Relaxed surfaces of Ca3PdCu (P21/m)

Miller indices refer to the conventional cell with roughly a = 8.0 Å, b = 4.2 Å, c = 8.4 Å, beta = 110.2°. A slab's termination, or an adsorbate's site, needn't be the most stable one. Unless it was free, the lattice is the bulk crystal's, which may come from another functional.

A (101) slab (12 Ca, 4 Cu and 4 Pd atoms), relaxed in RPBE with the first 8 atoms held:
20
Lattice="4.2562 0 0 0 13.6994 0 0 0 23.5588" pbc="T T F"
Ca 3.192 11.159 9.929
Ca 3.192 5.287 10.91
Ca 1.064 8.412 11.289
Ca 1.064 2.54 12.27
Ca 1.064 12.663 12.649
Cu 3.192 10.325 12.892
Pd 1.064 5.598 13.182
Pd 3.192 0.956 13.777
Ca 1.064 9.936 7.424
Ca 1.064 6.292 7.9
Cu 3.192 4.11 8.238
Pd 3.192 8.291 8.917
Ca 3.192 1.209 9.244
Pd 1.064 12.838 9.188
Cu 1.064 3.548 9.322
Cu 1.064 9.934 14.031
Ca 3.192 7.659 14.299
Ca 3.192 4.081 14.745
Ca 3.192 11.509 15.524
Ca 1.064 1.048 15.797

A (101) slab (12 Ca, 4 Cu and 4 Pd atoms), relaxed in RPBE with the first 10 atoms held:
20
Lattice="4.2562 0 0 0 13.6994 0 0 0 23.5588" pbc="T T F"
Ca 1.064 9.936 6.174
Ca 1.064 6.292 6.65
Cu 3.192 4.11 6.988
Pd 3.192 8.291 7.667
Pd 1.064 12.838 7.938
Ca 3.192 1.209 7.994
Cu 1.064 3.548 8.072
Ca 3.192 11.159 8.679
Ca 3.192 5.287 9.66
Ca 1.064 8.412 10.039
Ca 1.064 2.528 11.007
Ca 1.064 12.684 11.197
Cu 3.192 10.255 11.521
Pd 1.064 5.642 11.925
Pd 3.192 0.944 12.597
Cu 1.064 9.963 12.69
Ca 3.192 7.682 13.052
Ca 3.192 4.095 13.474
Ca 3.192 11.594 14.096
Ca 1.064 1.063 14.555

A (101) slab (12 Ca, 4 Cu and 4 Pd atoms), relaxed in RPBE with the first 10 atoms held:
20
Lattice="4.2562 0 0 0 13.6994 0 0 0 23.5588" pbc="T T F"
Ca 1.064 1.048 6.511
Ca 3.192 11.509 6.785
Ca 3.192 4.081 7.564
Ca 3.192 7.659 8.01
Cu 1.064 9.934 8.278
Pd 3.192 0.956 8.532
Pd 1.064 5.598 9.127
Cu 3.192 10.325 9.417
Ca 1.064 12.663 9.659
Ca 1.064 2.54 10.039
Ca 1.064 8.467 11.038
Ca 3.192 5.369 11.349
Ca 3.192 11.213 12.202
Cu 1.064 3.622 12.963
Pd 1.064 12.893 12.986
Ca 3.192 1.261 13.079
Pd 3.192 8.382 13.354
Cu 3.192 4.198 14.031
Ca 1.064 6.39 14.382
Ca 1.064 10.096 14.774

A (101) slab with O added as an adsorbate (24 Ca, 8 Cu, 1 O and 8 Pd atoms), relaxed in RPBE with the first 20 atoms held:
41
Lattice="8.5124 0 0 0 13.6994 0 0 0 23.5588" pbc="T T F"
Ca 1.064 9.936 6.174
Ca 5.32 9.936 6.174
Ca 1.064 6.292 6.65
Ca 5.32 6.292 6.65
Cu 3.192 4.11 6.988
Cu 7.448 4.11 6.988
Pd 3.192 8.291 7.667
Pd 7.448 8.291 7.667
Pd 1.064 12.838 7.938
Pd 5.32 12.838 7.938
Ca 3.192 1.209 7.994
Ca 7.448 1.209 7.994
Cu 1.064 3.548 8.072
Cu 5.32 3.548 8.072
Ca 3.192 11.159 8.679
Ca 7.448 11.159 8.679
Ca 3.192 5.287 9.66
Ca 7.448 5.287 9.66
Ca 1.064 8.412 10.039
Ca 5.32 8.412 10.039
Ca 5.32 2.544 10.959
Ca 1.064 2.56 10.972
Ca 1.064 12.719 11.171
Ca 5.32 12.694 11.276
Cu 3.227 10.291 11.591
Cu 7.413 10.291 11.591
Pd 5.32 5.636 11.92
Pd 1.064 5.662 11.924
Pd 3.193 1.044 12.477
Pd 7.447 1.044 12.477
Cu 1.064 9.841 12.6
Cu 5.32 9.991 12.83
Ca 3.214 7.643 13.046
Ca 7.427 7.643 13.046
Ca 3.178 4.06 13.471
Ca 7.463 4.06 13.471
Ca 2.919 11.616 14.323
Ca 7.722 11.616 14.323
Ca 5.32 1.045 14.448
Ca 1.064 0.881 14.625
O 1.064 12.469 15.003

A (101) slab (24 Ca, 8 Cu and 8 Pd atoms), relaxed in RPBE with the first 20 atoms held:
40
Lattice="8.5124 0 0 0 13.6994 0 0 0 23.5588" pbc="T T F"
Ca 1.064 9.936 6.174
Ca 5.32 9.936 6.174
Ca 1.064 6.292 6.65
Ca 5.32 6.292 6.65
Cu 3.192 4.11 6.988
Cu 7.448 4.11 6.988
Pd 3.192 8.291 7.667
Pd 7.448 8.291 7.667
Pd 1.064 12.838 7.938
Pd 5.32 12.838 7.938
Ca 3.192 1.209 7.994
Ca 7.448 1.209 7.994
Cu 1.064 3.548 8.072
Cu 5.32 3.548 8.072
Ca 3.192 11.159 8.679
Ca 7.448 11.159 8.679
Ca 3.192 5.287 9.66
Ca 7.448 5.287 9.66
Ca 1.064 8.412 10.039
Ca 5.32 8.412 10.039
Ca 1.064 2.552 11.022
Ca 5.32 2.552 11.024
Ca 1.064 12.71 11.203
Ca 5.32 12.712 11.198
Cu 3.188 10.273 11.54
Cu 7.453 10.273 11.54
Pd 1.064 5.661 11.929
Pd 5.32 5.653 11.935
Pd 3.19 0.953 12.623
Pd 7.451 0.953 12.623
Cu 1.064 9.98 12.739
Cu 5.32 9.981 12.73
Ca 3.191 7.681 13.065
Ca 7.449 7.681 13.065
Ca 3.186 4.125 13.504
Ca 7.454 4.126 13.504
Ca 3.192 11.65 14.122
Ca 7.448 11.649 14.122
Ca 1.064 1.083 14.584
Ca 5.32 1.108 14.581

A (101) slab with O2H added as an adsorbate (24 Ca, 8 Cu, 1 H, 2 O and 8 Pd atoms), relaxed in RPBE with the first 20 atoms held:
43
Lattice="8.5124 0 0 0 13.6994 0 0 0 23.5588" pbc="T T F"
Ca 1.064 1.048 6.511
Ca 5.32 1.048 6.511
Ca 3.192 11.509 6.785
Ca 7.448 11.509 6.785
Ca 3.192 4.081 7.564
Ca 7.448 4.081 7.564
Ca 3.192 7.659 8.01
Ca 7.448 7.659 8.01
Cu 1.064 9.934 8.278
Cu 5.32 9.934 8.278
Pd 3.192 0.956 8.532
Pd 7.448 0.956 8.532
Pd 1.064 5.598 9.127
Pd 5.32 5.598 9.127
Cu 3.192 10.325 9.417
Cu 7.448 10.325 9.417
Ca 1.064 12.663 9.659
Ca 5.32 12.663 9.659
Ca 1.064 2.54 10.039
Ca 5.32 2.54 10.039
Ca 1.062 8.453 11.051
Ca 5.326 8.564 11.069
Ca 3.181 5.416 11.346
Ca 7.449 5.415 11.35
Ca 3.031 11.303 12.315
Ca 7.629 11.285 12.339
Pd 1.063 13.473 12.43
Cu 5.308 3.691 12.918
Cu 1.05 3.574 13.004
Pd 5.329 12.828 12.964
Ca 3.323 1.34 13.201
Ca 7.314 1.347 13.19
Pd 3.232 8.381 13.25
Pd 7.395 8.359 13.312
Cu 3.191 4.221 13.994
Cu 7.42 4.232 13.997
Ca 5.287 6.407 14.38
Ca 1.049 6.315 14.571
Ca 5.309 10.132 14.714
Ca 1.15 9.7 15.165
H 7.674 8.21 16.124
O 1.099 7.806 16.303
O 8.357 8.505 16.793

A (101) slab with O2H added as an adsorbate (24 Ca, 8 Cu, 1 H, 2 O and 8 Pd atoms), relaxed in RPBE with the first 20 atoms held:
43
Lattice="8.5124 0 0 0 13.6994 0 0 0 23.5588" pbc="T T F"
Ca 1.064 9.936 6.174
Ca 5.32 9.936 6.174
Ca 1.064 6.292 6.65
Ca 5.32 6.292 6.65
Cu 3.192 4.11 6.988
Cu 7.448 4.11 6.988
Pd 3.192 8.291 7.667
Pd 7.448 8.291 7.667
Pd 1.064 12.838 7.938
Pd 5.32 12.838 7.938
Ca 3.192 1.209 7.994
Ca 7.448 1.209 7.994
Cu 1.064 3.548 8.072
Cu 5.32 3.548 8.072
Ca 3.192 11.159 8.679
Ca 7.448 11.159 8.679
Ca 3.192 5.287 9.66
Ca 7.448 5.287 9.66
Ca 1.064 8.412 10.039
Ca 5.32 8.412 10.039
Ca 5.37 2.558 11.036
Ca 1.006 2.581 11.059
Ca 1.061 12.723 11.195
Ca 5.321 12.714 11.195
Cu 3.191 10.281 11.527
Cu 7.449 10.276 11.539
Pd 5.263 5.651 11.816
Pd 1.134 5.671 11.882
Pd 7.446 0.894 12.637
Pd 3.184 0.983 12.586
Cu 1.067 9.974 12.714
Cu 5.318 9.989 12.712
Ca 3.209 7.678 13.024
Ca 7.439 7.667 13.216
Ca 3.223 4.104 13.432
Ca 7.395 4.273 13.725
Ca 3.185 11.635 14.111
Ca 7.452 11.668 14.101
Ca 1.075 1.09 14.562
Ca 5.298 1.069 14.559
H 0.785 5.838 14.89
O 7.345 6.181 14.919
O 0.06 5.485 15.475

A (101) slab (24 Ca, 8 Cu and 8 Pd atoms), relaxed in RPBE with the first 20 atoms held:
40
Lattice="8.5124 0 0 0 13.6994 0 0 0 23.5588" pbc="T T F"
Ca 1.064 1.048 6.511
Ca 5.32 1.048 6.511
Ca 3.192 11.509 6.785
Ca 7.448 11.509 6.785
Ca 3.192 4.081 7.564
Ca 7.448 4.081 7.564
Ca 3.192 7.659 8.01
Ca 7.448 7.659 8.01
Cu 1.064 9.934 8.278
Cu 5.32 9.934 8.278
Pd 3.192 0.956 8.532
Pd 7.448 0.956 8.532
Pd 1.064 5.598 9.127
Pd 5.32 5.598 9.127
Cu 3.192 10.325 9.417
Cu 7.448 10.325 9.417
Ca 1.064 12.663 9.659
Ca 5.32 12.663 9.659
Ca 1.064 2.54 10.039
Ca 5.32 2.54 10.039
Ca 1.065 8.44 11.061
Ca 5.321 8.436 11.061
Ca 3.193 5.358 11.356
Ca 7.45 5.358 11.355
Ca 3.196 11.186 12.21
Ca 7.448 11.186 12.21
Pd 1.066 12.887 12.937
Cu 1.066 3.593 12.971
Cu 5.322 3.592 12.97
Pd 5.322 12.876 12.974
Ca 3.194 1.24 13.106
Ca 7.45 1.24 13.104
Pd 3.195 8.353 13.364
Pd 7.45 8.354 13.363
Cu 3.194 4.16 14.021
Cu 7.45 4.16 14.02
Ca 1.066 6.353 14.393
Ca 5.323 6.352 14.391
Ca 1.067 10.062 14.775
Ca 5.323 10.058 14.78

A (100) slab (12 Ca, 4 Cu and 4 Pd atoms), relaxed in RPBE:
20
Lattice="4.2562 0 0 0 8.5855 0 0 0 28.1634" pbc="T T F"
Ca 3.192 7.116 7.531
Ca 1.064 3.602 7.766
Pd 1.064 0.356 8.369
Cu 3.192 4.661 9.759
Ca 3.192 1.528 9.95
Cu 1.064 3.764 10.733
Ca 1.064 6.875 10.745
Ca 1.064 1.419 12.754
Ca 3.192 4.534 13.02
Pd 3.192 7.897 12.982
Ca 1.064 6.867 15.143
Pd 1.064 3.504 15.181
Ca 3.192 1.397 15.409
Ca 3.192 4.526 17.418
Cu 3.192 7.637 17.431
Ca 1.064 1.287 18.213
Cu 1.064 6.74 18.404
Pd 3.192 2.46 19.794
Ca 3.192 7.799 20.398
Ca 1.064 4.285 20.632

A (100) slab with O added as an adsorbate (24 Ca, 8 Cu, 1 O and 8 Pd atoms), relaxed in RPBE with the first 20 atoms held:
41
Lattice="8.5124 0 0 0 8.5855 0 0 0 28.1634" pbc="T T F"
Ca 3.192 7.116 6.281
Ca 7.448 7.116 6.281
Ca 1.064 3.602 6.516
Ca 5.32 3.602 6.516
Pd 1.064 0.356 7.119
Pd 5.32 0.356 7.119
Cu 3.192 4.661 8.509
Cu 7.448 4.661 8.509
Ca 3.192 1.528 8.7
Ca 7.448 1.528 8.7
Cu 1.064 3.764 9.483
Cu 5.32 3.764 9.483
Ca 1.064 6.875 9.495
Ca 5.32 6.875 9.495
Ca 1.064 1.419 11.504
Ca 5.32 1.419 11.504
Pd 3.192 7.897 11.732
Pd 7.448 7.897 11.732
Ca 3.192 4.534 11.77
Ca 7.448 4.534 11.77
Ca 1.064 6.888 13.841
Pd 5.32 3.559 13.905
Ca 5.32 6.854 13.882
Pd 1.064 3.436 13.997
Ca 3.255 1.389 14.185
Ca 7.386 1.389 14.185
Ca 3.21 4.534 16.159
Ca 7.431 4.534 16.159
Cu 3.28 7.665 16.249
Cu 7.36 7.665 16.249
Cu 1.064 6.805 16.822
Ca 1.064 1.395 16.893
Ca 5.32 1.265 17.189
Cu 5.32 6.721 17.332
Pd 3.099 2.564 18.592
Pd 7.541 2.564 18.592
Ca 2.895 7.753 19.322
Ca 7.745 7.753 19.322
Ca 5.32 4.269 19.384
Ca 1.064 4.633 19.453
O 1.064 6.767 19.924

A (100) slab with O added as an adsorbate (24 Ca, 8 Cu, 1 O and 8 Pd atoms), relaxed in RPBE with the first 20 atoms held:
41
Lattice="8.5124 0 0 0 8.5855 0 0 0 28.1634" pbc="T T F"
Ca 3.192 7.116 6.281
Ca 7.448 7.116 6.281
Ca 1.064 3.602 6.516
Ca 5.32 3.602 6.516
Pd 1.064 0.356 7.119
Pd 5.32 0.356 7.119
Cu 3.192 4.661 8.509
Cu 7.448 4.661 8.509
Ca 3.192 1.528 8.7
Ca 7.448 1.528 8.7
Cu 1.064 3.764 9.483
Cu 5.32 3.764 9.483
Ca 1.064 6.875 9.495
Ca 5.32 6.875 9.495
Ca 1.064 1.419 11.504
Ca 5.32 1.419 11.504
Pd 3.192 7.897 11.732
Pd 7.448 7.897 11.732
Ca 3.192 4.534 11.77
Ca 7.448 4.534 11.77
Ca 1.068 6.855 13.869
Ca 5.317 6.855 13.869
Pd 1.065 3.503 13.97
Pd 5.319 3.503 13.97
Ca 3.192 1.411 14.156
Ca 7.448 1.385 14.195
Ca 7.448 4.5 16.127
Cu 3.192 7.663 16.138
Cu 7.448 7.627 16.198
Ca 3.192 4.52 16.304
Ca 1.121 1.3 17.011
Ca 5.263 1.3 17.011
Cu 1.081 6.753 17.057
Cu 5.303 6.753 17.057
Pd 7.448 2.208 18.516
Pd 3.192 2.5 18.678
Ca 3.192 7.784 19.108
Ca 7.448 7.493 19.261
Ca 0.727 4.382 19.536
Ca 5.658 4.382 19.536
O 7.448 5.496 20.049

A (100) slab (24 Ca, 8 Cu and 8 Pd atoms), relaxed in RPBE with the first 20 atoms held:
40
Lattice="8.5124 0 0 0 8.5855 0 0 0 28.1634" pbc="T T F"
Ca 3.192 7.116 6.281
Ca 7.448 7.116 6.281
Ca 1.064 3.602 6.516
Ca 5.32 3.602 6.516
Pd 1.064 0.356 7.119
Pd 5.32 0.356 7.119
Cu 3.192 4.661 8.509
Cu 7.448 4.661 8.509
Ca 3.192 1.528 8.7
Ca 7.448 1.528 8.7
Cu 1.064 3.764 9.483
Cu 5.32 3.764 9.483
Ca 1.064 6.875 9.495
Ca 5.32 6.875 9.495
Ca 1.064 1.419 11.504
Ca 5.32 1.419 11.504
Pd 3.192 7.897 11.732
Pd 7.448 7.897 11.732
Ca 3.192 4.534 11.77
Ca 7.448 4.534 11.77
Pd 1.064 3.496 13.925
Pd 5.32 3.495 13.926
Ca 1.064 6.855 13.891
Ca 5.32 6.855 13.892
Ca 3.192 1.389 14.159
Ca 7.449 1.389 14.159
Ca 3.193 4.496 16.177
Ca 7.448 4.496 16.177
Cu 3.191 7.612 16.19
Cu 7.449 7.612 16.19
Ca 1.064 1.251 16.958
Ca 5.32 1.251 16.957
Cu 1.064 6.691 17.181
Cu 5.32 6.693 17.178
Pd 3.193 2.419 18.533
Pd 7.447 2.419 18.533
Ca 3.193 7.778 19.168
Ca 7.448 7.778 19.168
Ca 1.064 4.238 19.382
Ca 5.32 4.239 19.387

A (100) slab with O2H added as an adsorbate (24 Ca, 8 Cu, 1 H, 2 O and 8 Pd atoms), relaxed in RPBE with the first 20 atoms held:
43
Lattice="8.5124 0 0 0 8.5855 0 0 0 28.1634" pbc="T T F"
Ca 3.192 7.116 6.281
Ca 7.448 7.116 6.281
Ca 1.064 3.602 6.516
Ca 5.32 3.602 6.516
Pd 1.064 0.356 7.119
Pd 5.32 0.356 7.119
Cu 3.192 4.661 8.509
Cu 7.448 4.661 8.509
Ca 3.192 1.528 8.7
Ca 7.448 1.528 8.7
Cu 1.064 3.764 9.483
Cu 5.32 3.764 9.483
Ca 1.064 6.875 9.495
Ca 5.32 6.875 9.495
Ca 1.064 1.419 11.504
Ca 5.32 1.419 11.504
Pd 3.192 7.897 11.732
Pd 7.448 7.897 11.732
Ca 3.192 4.534 11.77
Ca 7.448 4.534 11.77
Ca 1.037 6.854 13.86
Ca 5.357 6.855 13.857
Pd 1.084 3.544 14.023
Pd 5.31 3.542 14.023
Ca 3.195 1.461 14.104
Ca 7.454 1.512 14.214
Cu 3.201 7.692 16.039
Cu 7.462 7.741 16.173
Ca 3.204 4.54 16.361
Ca 7.456 4.533 16.653
Cu 1.124 6.841 16.935
Cu 5.285 6.847 16.926
Ca 1.194 1.275 16.956
Ca 5.213 1.277 16.951
Pd 7.46 1.498 18.566
Pd 3.21 2.417 18.725
O 7.459 4.94 18.905
Ca 7.457 7.119 19.081
Ca 3.208 7.771 19.092
Ca 5.848 3.736 19.911
Ca 0.585 3.754 19.893
O 7.483 3.659 21.49
H 7.496 3.115 22.292

A (11-2) slab (24 Ca, 8 Cu and 8 Pd atoms), relaxed in r2SCAN+rVV10:
40
Lattice="8.9099 0 0 2.3866 9.8022 0 0 0 25.5016" pbc="T T F"
Ca 8.259 6.095 7.283
Pd 6.646 8.328 8.033
Cu 8.009 1.554 8.09
Ca 3.887 9.436 8.117
Ca 1.433 3.389 8.26
Ca 4.904 1.767 8.545
Ca 4.839 5.797 8.686
Cu 7.302 3.706 8.777
Pd 1.856 6.158 9.197
Ca 9.365 8.77 9.218
Pd 2.52 1.319 10.372
Cu 5.971 3.859 10.722
Ca 6.183 8.455 10.698
Ca 8.441 1.897 10.918
Ca 8.419 5.636 10.996
Ca 2.86 4.147 11.375
Ca 2.764 7.751 11.654
Cu 5.274 5.871 11.751
Ca 5.115 1.397 12.186
Pd 8.847 8.552 12.181
Ca 1.842 0.855 13.316
Pd 9.406 3.501 13.32
Ca 6.58 4.303 13.847
Cu 4.069 6.183 13.751
Ca 6.483 7.907 14.127
Ca 9.834 6.417 14.505
Ca 7.425 0.354 14.583
Ca 3.16 3.598 14.804
Cu 3.372 8.194 14.779
Pd 4.436 0.932 15.129
Ca 8.888 3.283 16.284
Pd 7.487 5.895 16.305
Cu 2.041 8.347 16.725
Ca 4.504 6.256 16.815
Ca 2.052 0.484 16.957
Ca 7.91 8.664 17.242
Cu 7.857 0.697 17.411
Ca 5.457 2.618 17.385
Pd 2.697 3.726 17.469
Ca 9.994 5.959 18.218

A (21-1) slab (24 Ca, 8 Cu and 8 Pd atoms), relaxed in r2SCAN+rVV10:
40
Lattice="9.2964 0 0 -3.0444 9.6182 0 0 0 25.1336" pbc="T T F"
Ca 2.381 7.718 7.733
Cu -0.312 6.146 7.881
Pd 7.232 0.31 8.031
Ca 7.427 3.392 8.022
Ca 1.869 4.156 7.961
Ca 0.773 0.662 8.143
Ca 4.517 1.359 8.769
Ca 6.194 6.857 8.847
Cu -0.263 8.238 8.972
Pd 4.524 4.348 9.176
Pd -0.011 2.748 10.185
Cu 1.527 8.592 10.509
Ca 7.487 0.341 10.742
Ca -0.036 5.785 10.773
Ca 3.507 6.45 10.998
Ca 2.673 3.129 11.185
Ca 6.279 3.779 11.478
Ca -1.135 9.224 11.684
Cu 4.719 0.974 11.783
Pd 6.297 6.879 11.887
Pd 1.827 5.141 13.246
Cu 6.449 1.428 13.35
Ca -0.037 2.797 13.45
Ca 1.845 8.241 13.656
Ca 5.451 8.891 13.949
Ca 4.617 5.57 14.136
Ca 3.682 2.061 14.392
Ca -1.136 6.235 14.361
Cu 6.597 3.429 14.625
Pd -1.161 9.273 14.949
Pd 3.6 7.672 15.958
Cu -0.909 3.782 16.162
Ca 1.93 5.163 16.286
Ca 6.651 1.043 16.365
Ca 1.099 1.74 16.99
Pd 3.937 2.092 17.102
Ca 0.698 8.629 17.111
Ca 6.255 7.864 17.173
Cu -0.86 5.874 17.252
Ca 5.743 4.302 17.4

A (101) slab (18 Ca, 6 Cu and 6 Pd atoms), relaxed in r2SCAN+rVV10 with the first 10 atoms held:
30
Lattice="4.1718 0 0 0 13.3278 0 0 0 27.8534" pbc="T T F"
Ca 3.129 5.157 12.095
Ca 1.043 8.17 12.468
Ca 1.043 2.493 13.39
Ca 1.043 12.34 13.752
Cu 3.129 10.043 14.037
Pd 1.043 5.454 14.32
Pd 3.129 0.945 14.829
Cu 1.043 9.685 15.111
Ca 3.129 7.388 15.397
Ca 3.129 3.907 15.758
Ca 3.129 12.291 7.632
Ca 1.043 2.143 8.008
Ca 1.043 9.291 8.667
Ca 1.043 5.844 9.138
Cu 3.129 3.638 9.527
Pd 1.043 12.367 9.58
Pd 3.129 7.819 10.251
Cu 1.043 3.326 10.611
Ca 3.129 0.983 10.785
Ca 3.129 10.786 11.073
Ca 3.129 11.472 16.707
Ca 1.043 1.142 17.018
Ca 1.043 8.839 17.82
Pd 3.129 7.182 18.481
Cu 3.129 2.842 18.585
Ca 1.043 5.195 18.749
Pd 1.043 11.578 18.966
Cu 1.043 2.312 19.556
Ca 3.129 0.182 20.017
Ca 3.129 9.842 20.368

A (100) slab (12 Ca, 4 Cu and 4 Pd atoms), relaxed in r2SCAN+rVV10:
20
Lattice="4.1718 0 0 0 8.3078 0 0 0 27.7578" pbc="T T F"
Ca 3.129 6.983 7.493
Ca 1.043 3.452 7.701
Pd 1.043 0.396 8.42
Cu 3.129 4.523 9.682
Ca 3.129 1.523 9.922
Cu 1.043 3.7 10.593
Ca 1.043 6.678 10.655
Ca 1.043 1.425 12.587
Ca 3.129 4.437 12.843
Pd 3.129 7.687 12.811
Pd 1.043 3.427 14.947
Ca 1.043 6.677 14.915
Ca 3.129 1.381 15.17
Ca 3.129 4.436 17.102
Cu 3.129 7.414 17.165
Ca 1.043 1.284 17.836
Cu 1.043 6.591 18.075
Pd 3.129 2.41 19.337
Ca 3.129 7.662 20.057
Ca 1.043 4.131 20.265

A (211) slab (30 Ca, 10 Cu and 10 Pd atoms), relaxed in r2SCAN+rVV10:
50
Lattice="9.2964 0 0 -1.2364 11.4048 0 0 0 26.258" pbc="T T F"
Ca 7.26 0.947 7.6
Ca 3.2 10.222 7.781
Pd 6.07 9.317 7.906
Ca 7.92 6.746 8.202
Cu 0.562 1.911 8.346
Ca 4.321 7.081 8.556
Cu 8.243 3.59 8.676
Ca -0.438 10.207 8.697
Ca 1.509 4.815 9.305
Pd 1.551 7.857 9.254
Ca 5.486 3.691 9.853
Pd 5.541 0.584 9.95
Ca 2.757 1.508 10.12
Cu 8.049 4.953 10.582
Ca 5.966 9.641 10.671
Cu 6.271 6.516 10.839
Ca 8.419 1.695 10.972
Ca 2.448 9.796 11.171
Ca -0.339 7.666 11.613
Pd -0.334 10.681 11.657
Ca 3.482 6.529 12.141
Pd 3.48 3.518 12.164
Ca 0.676 4.403 12.757
Cu 6.115 7.728 12.905
Ca 5.364 1.106 12.958
Ca 6.44 4.6 13.3
Cu 4.453 9.384 13.353
Ca 1.831 1.304 13.501
Pd 8.324 2.189 14.094
Ca 7.086 10.583 14.117
Pd 1.605 6.431 14.601
Ca 1.611 9.445 14.645
Ca 8.12 7.316 15.087
Ca 3.385 4.011 15.286
Cu 4.297 10.595 15.419
Ca 4.602 7.471 15.587
Cu 3.755 0.754 15.676
Ca -0.249 4.199 16.138
Pd 6.263 5.122 16.308
Ca 6.318 2.016 16.405
Ca 0.998 0.892 16.953
Pd -0.279 9.254 17.004
Cu 3.561 2.117 17.582
Ca 1.709 6.904 17.561
Ca 6.246 10.03 17.702
Cu 1.946 3.795 17.912
Ca 2.647 10.365 18.056
Pd 4.498 7.794 18.352
Ca 7.368 6.889 18.477
Ca 4.544 4.76 18.658

A (101) slab (18 Ca, 6 Cu and 6 Pd atoms), relaxed in r2SCAN+rVV10:
30
Lattice="4.1718 0 0 0 13.3278 0 0 0 28.4027" pbc="T T F"
Ca 1.043 1.458 7.979
Ca 1.043 9.52 8.324
Ca 1.043 5.832 8.723
Cu 3.129 3.44 9.145
Pd 3.129 7.888 9.787
Pd 1.043 12.479 10.012
Cu 1.043 3.281 10.233
Ca 3.129 0.989 10.807
Ca 3.129 10.76 10.822
Ca 3.129 5.154 11.698
Ca 1.043 8.144 12.046
Ca 1.043 2.526 13.079
Ca 1.043 12.311 13.323
Cu 3.129 10.026 13.68
Pd 1.043 5.463 13.977
Pd 3.129 0.937 14.426
Cu 1.043 9.702 14.723
Ca 3.129 7.417 15.08
Ca 3.129 3.874 15.323
Ca 3.129 11.584 16.356
Ca 1.043 1.246 16.704
Ca 1.043 5.411 17.596
Ca 1.043 8.968 17.581
Cu 3.129 3.119 18.17
Pd 3.129 7.248 18.391
Pd 1.043 11.839 18.616
Cu 1.043 2.96 19.257
Ca 3.129 0.568 19.68
Ca 3.129 10.207 20.079
Ca 3.129 4.942 20.423

A (001) slab (12 Ca, 4 Cu and 4 Pd atoms), relaxed in r2SCAN+rVV10:
20
Lattice="4.1718 0 0 0 7.8729 0 0 0 29.4428" pbc="T T F"
Ca 3.129 7.563 7.408
Ca 1.043 3.077 8.607
Pd 3.129 5.168 8.956
Cu 3.129 1.282 10.146
Ca 1.043 6.775 10.221
Cu 1.043 1.675 11.304
Ca 3.129 4.058 11.605
Ca 3.129 0.009 12.965
Pd 1.043 5.687 13.304
Ca 1.043 2.68 14.154
Ca 3.129 5.193 15.289
Pd 3.129 2.186 16.139
Ca 1.043 7.864 16.478
Ca 1.043 3.815 17.838
Cu 3.129 6.198 18.139
Ca 3.129 1.098 19.222
Cu 1.043 6.591 19.297
Pd 1.043 2.705 20.487
Ca 3.129 4.796 20.836
Ca 1.043 0.31 22.035

A (10-2) slab (18 Ca, 6 Cu and 6 Pd atoms), relaxed in r2SCAN+rVV10:
30
Lattice="4.1718 0 0 0 14.9564 0 0 0 26.907" pbc="T T F"
Ca 3.129 3.715 7.392
Ca 1.043 0.485 8.106
Ca 1.043 11.631 8.759
Cu 1.043 8.605 9.027
Pd 1.043 3.957 9.388
Pd 3.129 13.874 9.556
Cu 3.129 9.485 9.738
Ca 3.129 6.391 9.765
Ca 3.129 2.305 10.757
Ca 1.043 14.431 11.506
Ca 1.043 8.733 11.836
Ca 3.129 11.726 11.766
Ca 1.043 4.805 12.455
Cu 1.043 1.847 13.143
Pd 3.129 6.962 13.103
Cu 3.129 2.644 13.764
Pd 1.043 12.486 13.804
Ca 3.129 14.643 14.452
Ca 1.043 7.722 15.141
Ca 3.129 10.715 15.071
Ca 3.129 5.017 15.401
Ca 1.043 2.186 16.15
Ca 1.043 13.057 17.142
Cu 1.043 9.962 17.169
Pd 1.043 5.573 17.351
Pd 3.129 0.534 17.519
Cu 3.129 10.843 17.88
Ca 3.129 7.817 18.148
Ca 3.129 4.006 18.801
Ca 1.043 0.776 19.515

A (210) slab (24 Ca, 8 Cu and 8 Pd atoms), relaxed in r2SCAN+rVV10:
40
Lattice="8.3078 0 0 2.8063 11.1231 0 0 0 25.3682" pbc="T T F"
Ca 1.334 1.086 7.364
Ca 4.5 8.29 8.39
Cu 7.358 8.417 8.442
Ca 4.657 2.436 8.738
Pd 3.804 5.327 8.741
Ca 6.797 5.268 8.661
Ca 9.417 10.562 8.812
Cu 6.401 10.582 8.907
Pd 7.714 2.076 9.171
Ca 9.76 7.092 9.521
Ca 1.6 3.754 10.003
Ca 1.535 0.311 10.942
Cu 4.568 0.477 10.852
Pd 3.392 8.572 11.155
Ca 6.754 8.505 11.273
Pd 7.883 5.508 11.411
Ca 4.475 5.658 11.454
Cu 3.775 2.557 11.699
Ca 6.743 2.739 11.772
Ca 9.625 10.371 12.365
Ca 9.797 7.01 13.003
Ca 1.565 3.519 13.596
Cu 4.533 3.702 13.669
Ca 3.833 0.601 13.914
Pd 0.425 0.75 13.958
Ca 4.36 8.876 14.095
Pd 7.722 8.81 14.213
Ca 6.773 5.948 14.427
Cu 3.74 5.781 14.516
Ca 6.708 2.505 15.365
Ca 9.661 10.29 15.847
Pd 8.902 4.183 16.197
Cu 4.713 6.8 16.462
Pd 4.504 0.931 16.627
Ca 3.651 3.823 16.63
Ca 10.005 6.82 16.556
Ca 1.511 0.991 16.707
Cu 3.756 8.965 16.926
Ca 6.614 9.092 16.978
Ca 6.974 5.173 18.004
